Relaxed structures from a DFT study of a vacancy of O at the 180° domain wall on (010) in polar orthorhombic (Pca21) ZrO2

They can include metastable forms and reference structures, such as a clean host or a free molecule. Learned potentials proposed many of the starting structures, and made any amorphous part.

The defect with the wall at one place (O111Zr56, charge +2), relaxed in r2SCAN+rVV10:
167
Lattice="5.0826 5.2714 0 -5.0826 5.2714 0 0.0007 0.0002 35.3542" pbc="T T T"
O -1.222 1.375 0.222
O -3.764 6.533 0.224
O 1.318 6.533 0.224
O -1.222 6.646 0.222
Zr 0.076 2.815 1.158
Zr -2.465 5.098 1.161
Zr 2.617 5.098 1.161
Zr 0.076 8.086 1.158
O -3.115 3.314 2.129
O 1.967 3.313 2.129
O -0.572 4.604 2.129
O -0.572 9.876 2.129
O -0.559 1.973 2.906
O -3.098 5.949 2.907
O 1.985 5.949 2.907
O -0.558 7.245 2.906
Zr 0.1 0.18 3.853
Zr 0.1 5.452 3.853
Zr -2.44 7.746 3.855
Zr 2.642 7.746 3.855
O -1.176 3.889 4.841
O -3.717 4.043 4.841
O 1.366 4.043 4.84
O -1.177 9.16 4.841
O -1.163 1.248 5.25
O -1.163 6.519 5.25
O -3.705 6.686 5.249
O 1.378 6.685 5.251
Zr 0.096 2.817 6.187
Zr -2.447 5.122 6.19
Zr 2.636 5.121 6.19
Zr 0.095 8.088 6.19
O -3.139 3.352 7.21
O 1.941 3.353 7.209
O -0.597 4.59 7.21
O -0.596 9.863 7.209
O -0.577 1.968 7.938
O -3.115 5.979 7.938
O 1.971 5.975 7.943
O -0.572 7.242 7.94
Zr 0.112 0.195 8.88
Zr 0.115 5.457 8.883
Zr -2.428 7.766 8.884
Zr 2.658 7.762 8.882
O -1.165 3.886 9.905
O -3.706 4.065 9.906
O 1.372 4.063 9.912
O -1.168 9.174 9.906
O -1.133 1.253 10.315
O -1.137 6.526 10.299
O -3.68 6.712 10.294
O 1.406 6.711 10.306
Zr 0.111 2.821 11.238
Zr -2.428 5.14 11.219
Zr 2.653 5.142 11.236
Zr 0.117 8.109 11.21
O -3.148 3.381 12.299
O 1.941 3.375 12.274
O -0.591 4.593 12.264
O -0.596 9.862 12.296
O -0.559 1.979 13.043
O -3.11 5.987 12.964
O 2.006 5.997 13.008
O -0.552 7.247 12.972
Zr 0.146 0.201 13.939
Zr -2.411 2.526 13.94
Zr 0.13 5.492 13.9
Zr -2.364 7.772 13.89
O -1.139 3.937 14.951
O -3.679 4.114 15.045
O 1.394 4.096 14.951
O -1.145 9.172 14.991
O -1.11 6.487 15.346
O -3.613 6.753 15.28
O 1.42 6.769 15.345
O -1.078 1.308 15.508
Zr 0.229 2.897 16.15
Zr -2.428 5.155 16.331
Zr 2.653 5.17 16.326
Zr 0.088 8.085 16.327
O 1.846 3.453 17.38
O 4.347 4.594 17.418
O -3.356 3.492 17.519
O -0.773 4.253 17.481
O -3.449 6.155 17.884
O -0.745 7.051 17.932
O 1.892 6.106 17.981
Zr 0.118 5.368 19.034
Zr -2.443 7.725 19.036
Zr -4.867 5.211 19.079
Zr 2.53 7.789 19.134
O -1.114 3.748 20.048
O 1.438 4.061 20.014
O 3.942 6.427 20.046
O -1.102 8.985 20.05
O -3.641 4.015 20.131
O -1.144 6.39 20.356
O -3.676 6.638 20.391
O 1.379 6.67 20.424
Zr 0.175 2.765 21.43
Zr 2.7 5.085 21.426
Zr -2.369 5.086 21.512
Zr 0.106 8 21.5
O -0.556 9.85 22.338
O -3.127 3.297 22.411
O 1.995 3.31 22.36
O -0.545 4.547 22.389
O -0.661 1.871 23.022
O 1.913 5.933 23.088
O -3.17 5.956 23.125
O -0.659 7.16 23.124
Zr 0.056 0.141 24.146
Zr 2.596 7.701 24.148
Zr 0.066 5.404 24.168
Zr -2.492 7.711 24.17
O 1.288 3.862 25.049
O -1.253 3.984 25.04
O 3.83 3.992 25.033
O 1.286 9.136 25.049
O -1.226 6.513 25.493
O 3.869 6.513 25.464
O -3.773 6.616 25.485
O 1.321 6.612 25.479
Zr 0.02 2.789 26.482
Zr -2.521 5.069 26.476
Zr 2.571 5.074 26.478
Zr 0.025 8.062 26.476
O -1.872 3.28 27.394
O -4.416 4.586 27.397
O 0.671 4.588 27.392
O -1.872 8.554 27.39
O 0.683 1.939 28.175
O -1.864 5.932 28.173
O 3.229 5.938 28.165
O 0.685 7.208 28.17
Zr 0.024 0.154 29.175
Zr 0.021 5.425 29.171
Zr -2.519 7.722 29.174
Zr 2.563 7.723 29.176
O 1.283 3.864 30.099
O -1.259 4.016 30.099
O 3.824 4.017 30.098
O 1.284 9.135 30.101
O -1.243 1.377 30.519
O -3.784 6.506 30.522
O 1.298 6.504 30.518
O -1.242 6.649 30.519
Zr 0.021 2.798 31.504
Zr -2.52 5.089 31.507
Zr 2.562 5.089 31.506
Zr 0.02 8.07 31.504
O -1.865 3.296 32.445
O -4.409 4.596 32.444
O 0.674 4.595 32.444
O -1.865 8.568 32.445
O 0.692 1.959 33.226
O -1.851 5.938 33.227
O 3.232 5.937 33.226
O 0.693 7.23 33.225
Zr 0.045 0.174 34.199
Zr 0.045 5.445 34.199
Zr -2.497 7.728 34.201
Zr 2.587 7.728 34.201
O -1.197 3.895 35.131
O -3.738 4.012 35.129
O 1.345 4.012 35.129
O -1.197 9.166 35.131
